Relaxed structures from a DFT study of these cases:
- Fe (Im-3m)
- pseudomorphic Fe on Mo(100)

They can include metastable forms and reference structures, such as a clean host or a free molecule. Learned potentials proposed many of the starting structures, and made any amorphous part.

Whole layers (FeMo10, net moment 0.9 μB), relaxed in PBEsol with the first 2 atoms held:
11
Lattice="3.1296 0 0 0 3.1296 0 0 0 35.9426" pbc="T T F"
Mo 0 0 1.991
Mo 1.565 1.565 3.556
Mo 3.128 3.128 5.093
Mo 1.562 1.562 6.673
Mo 3.126 3.126 8.228
Mo 1.56 1.56 9.804
Mo 3.124 3.124 11.35
Mo 1.558 1.558 12.947
Mo 3.123 3.123 14.475
Mo 1.558 1.558 16.104
Fe 3.123 3.123 17.175

Whole layers (FeMo10, net moment 1 μB), relaxed in rev-vdW-DF2 with the first 2 atoms held:
11
Lattice="3.1486 0 0 0 3.1486 0 0 0 36.161" pbc="T T F"
Mo 0 0 2.003
Mo 1.574 1.574 3.578
Mo 0 0 5.126
Mo 1.574 1.574 6.715
Mo 0 0 8.278
Mo 1.574 1.574 9.864
Mo 3.148 3.148 11.419
Mo 1.574 1.574 13.026
Mo 3.148 3.148 14.562
Mo 1.574 1.574 16.198
Fe 3.148 3.148 17.305

Whole layers (FeMo10, net moment 2.6 μB), relaxed in RPBE with the first 2 atoms held:
11
Lattice="3.1749 0 0 0 3.1749 0 0 0 36.4628" pbc="T T F"
Mo 0 0 2.02
Mo 1.587 1.587 3.608
Mo 0 0 5.175
Mo 1.588 1.588 6.769
Mo 0.002 0.002 8.351
Mo 1.59 1.59 9.943
Mo 0.003 0.003 11.523
Mo 1.591 1.591 13.126
Mo 0.004 0.004 14.689
Mo 1.592 1.592 16.28
Fe 0.004 0.004 17.596

Whole layers (FeMo10, net moment 4.5 μB), relaxed in r2SCAN+rVV10 with the first 2 atoms held:
11
Lattice="3.1433 0 0 0 3.1433 0 0 0 36.1" pbc="T T F"
Mo 0 0 2
Mo 1.572 1.572 3.572
Mo 3.142 3.142 5.126
Mo 1.57 1.57 6.701
Mo 3.141 3.141 8.277
Mo 1.568 1.568 9.841
Mo 3.139 3.139 11.422
Mo 1.567 1.567 12.994
Mo 3.138 3.138 14.55
Mo 1.566 1.566 16.102
Fe 3.138 3.138 17.478

Whole layers (Fe2Mo10, net moment 4.3 μB), relaxed in PBEsol with the first 2 atoms held:
12
Lattice="3.1296 0 0 0 3.1296 0 0 0 35.9426" pbc="T T F"
Mo 0 0 1.991
Mo 1.565 1.565 3.556
Mo 3.129 3.129 5.096
Mo 1.564 1.564 6.672
Mo 3.129 3.129 8.228
Mo 1.565 1.565 9.798
Mo 0.001 0.001 11.356
Mo 1.566 1.566 12.939
Mo 0.002 0.002 14.478
Mo 1.567 1.567 16.058
Fe 0.002 0.002 17.416
Fe 1.568 1.568 18.533

Whole layers (Fe2Mo10, net moment 4.5 μB), relaxed in rev-vdW-DF2 with the first 2 atoms held:
12
Lattice="3.1486 0 0 0 3.1486 0 0 0 36.161" pbc="T T F"
Mo 0 0 2.003
Mo 1.574 1.574 3.578
Mo 3.148 3.148 5.131
Mo 1.573 1.573 6.713
Mo 3.147 3.147 8.281
Mo 1.572 1.572 9.857
Mo 3.146 3.146 11.429
Mo 1.572 1.572 13.017
Mo 3.146 3.146 14.571
Mo 1.572 1.572 16.147
Fe 3.146 3.146 17.534
Fe 1.572 1.572 18.672

Whole layers (Fe2Mo10, net moment 5 μB), relaxed in RPBE with the first 2 atoms held:
12
Lattice="3.1749 0 0 0 3.1749 0 0 0 36.4628" pbc="T T F"
Mo 0 0 2.02
Mo 1.587 1.587 3.608
Mo 0 0 5.177
Mo 1.587 1.587 6.769
Mo 0 0 8.353
Mo 1.587 1.587 9.939
Mo 0 0 11.528
Mo 1.588 1.588 13.124
Mo 0 0 14.698
Mo 1.588 1.588 16.262
Fe 0 0 17.716
Fe 1.588 1.588 18.898

Whole layers (Fe2Mo10, net moment 6.8 μB), relaxed in r2SCAN+rVV10 with the first 2 atoms held:
12
Lattice="3.1433 0 0 0 3.1433 0 0 0 36.1" pbc="T T F"
Mo 0 0 2
Mo 1.572 1.572 3.572
Mo 0.001 0.001 5.129
Mo 1.574 1.574 6.7
Mo 0.003 0.003 8.278
Mo 1.575 1.575 9.841
Mo 0.004 0.004 11.422
Mo 1.577 1.577 12.99
Mo 0.005 0.005 14.563
Mo 1.577 1.577 16.08
Fe 0.006 0.006 17.577
Fe 1.578 1.578 18.739

Whole layers (Fe3Mo10, net moment 7 μB), relaxed in PBEsol with the first 2 atoms held:
13
Lattice="3.1296 0 0 0 3.1296 0 0 0 35.9426" pbc="T T F"
Mo 0 0 1.991
Mo 1.565 1.565 3.556
Mo 3.129 3.129 5.096
Mo 1.563 1.563 6.673
Mo 3.128 3.128 8.231
Mo 1.562 1.562 9.8
Mo 3.126 3.126 11.357
Mo 1.561 1.561 12.943
Mo 3.126 3.126 14.488
Mo 1.56 1.56 16.05
Fe 3.125 3.125 17.359
Fe 1.56 1.56 18.719
Fe 3.125 3.125 19.795

Whole layers (Fe3Mo10, net moment 7.3 μB), relaxed in rev-vdW-DF2 with the first 2 atoms held:
13
Lattice="3.1486 0 0 0 3.1486 0 0 0 36.161" pbc="T T F"
Mo 0 0 2.003
Mo 1.574 1.574 3.578
Mo 3.148 3.148 5.132
Mo 1.573 1.573 6.715
Mo 3.147 3.147 8.284
Mo 1.572 1.572 9.859
Mo 3.146 3.146 11.431
Mo 1.571 1.571 13.02
Mo 3.145 3.145 14.58
Mo 1.569 1.569 16.139
Fe 3.143 3.143 17.486
Fe 1.567 1.567 18.853
Fe 3.141 3.141 19.96

Whole layers (Fe3Mo10, net moment 7.9 μB), relaxed in RPBE with the first 2 atoms held:
13
Lattice="3.1749 0 0 0 3.1749 0 0 0 36.4628" pbc="T T F"
Mo 0 0 2.02
Mo 1.587 1.587 3.608
Mo 0 0 5.178
Mo 1.588 1.588 6.769
Mo 0.001 0.001 8.356
Mo 1.588 1.588 9.939
Mo 0.001 0.001 11.531
Mo 1.588 1.588 13.123
Mo 0 0 14.707
Mo 1.588 1.588 16.259
Fe 0 0 17.683
Fe 1.588 1.588 19.07
Fe 0 0 20.244

Whole layers (Fe3Mo10, net moment 9.5 μB), relaxed in r2SCAN+rVV10 with the first 2 atoms held:
13
Lattice="3.1433 0 0 0 3.1433 0 0 0 36.1" pbc="T T F"
Mo 0 0 2
Mo 1.572 1.572 3.572
Mo 0 0 5.129
Mo 1.572 1.572 6.701
Mo 0.001 0.001 8.28
Mo 1.573 1.573 9.843
Mo 0.002 0.002 11.426
Mo 1.573 1.573 12.994
Mo 0.002 0.002 14.567
Mo 1.573 1.573 16.091
Fe 0.001 0.001 17.542
Fe 1.572 1.572 18.909
Fe 0 0 20.065

Whole layers (FeMo10, net moment 1 μB), relaxed in PBEsol with the first 2 atoms held:
11
Lattice="3.1296 0 0 0 3.1296 0 0 0 35.9426" pbc="T T F"
Mo 0 0 1.991
Mo 1.565 1.565 3.556
Mo 0 0 5.1
Mo 1.565 1.565 6.667
Mo 0 0 8.234
Mo 1.565 1.565 9.801
Mo 0 0 11.362
Mo 1.565 1.565 12.924
Mo 0 0 14.469
Fe 1.565 1.565 15.918
Mo 3.129 3.129 16.985

Whole layers (FeMo10, net moment 1.1 μB), relaxed in rev-vdW-DF2 with the first 2 atoms held:
11
Lattice="3.1486 0 0 0 3.1486 0 0 0 36.161" pbc="T T F"
Mo 0 0 2.003
Mo 1.574 1.574 3.578
Mo 0 0 5.134
Mo 1.574 1.574 6.71
Mo 0 0 8.287
Mo 1.574 1.574 9.862
Mo 0 0 11.432
Mo 1.574 1.574 13.005
Mo 3.148 3.148 14.559
Fe 1.574 1.574 16.013
Mo 0 0 17.105

Whole layers (FeMo10, net moment 1.5 μB), relaxed in RPBE with the first 2 atoms held:
11
Lattice="3.1749 0 0 0 3.1749 0 0 0 36.4628" pbc="T T F"
Mo 0 0 2.02
Mo 1.587 1.587 3.608
Mo 0 0 5.178
Mo 1.587 1.587 6.767
Mo 0 0 8.356
Mo 1.587 1.587 9.945
Mo 0 0 11.525
Mo 1.587 1.587 13.115
Mo 0 0 14.682
Fe 1.587 1.587 16.14
Mo 0 0 17.31

Whole layers (FeMo10, net moment 0.7 μB), relaxed in r2SCAN+rVV10 with the first 2 atoms held:
11
Lattice="3.1433 0 0 0 3.1433 0 0 0 36.1" pbc="T T F"
Mo 0 0 2
Mo 1.572 1.572 3.572
Mo 3.142 3.142 5.124
Mo 1.57 1.57 6.703
Mo 3.14 3.14 8.276
Mo 1.568 1.568 9.85
Mo 3.139 3.139 11.412
Mo 1.567 1.567 12.991
Mo 3.138 3.138 14.534
Fe 1.566 1.566 15.978
Mo 3.137 3.137 17.184
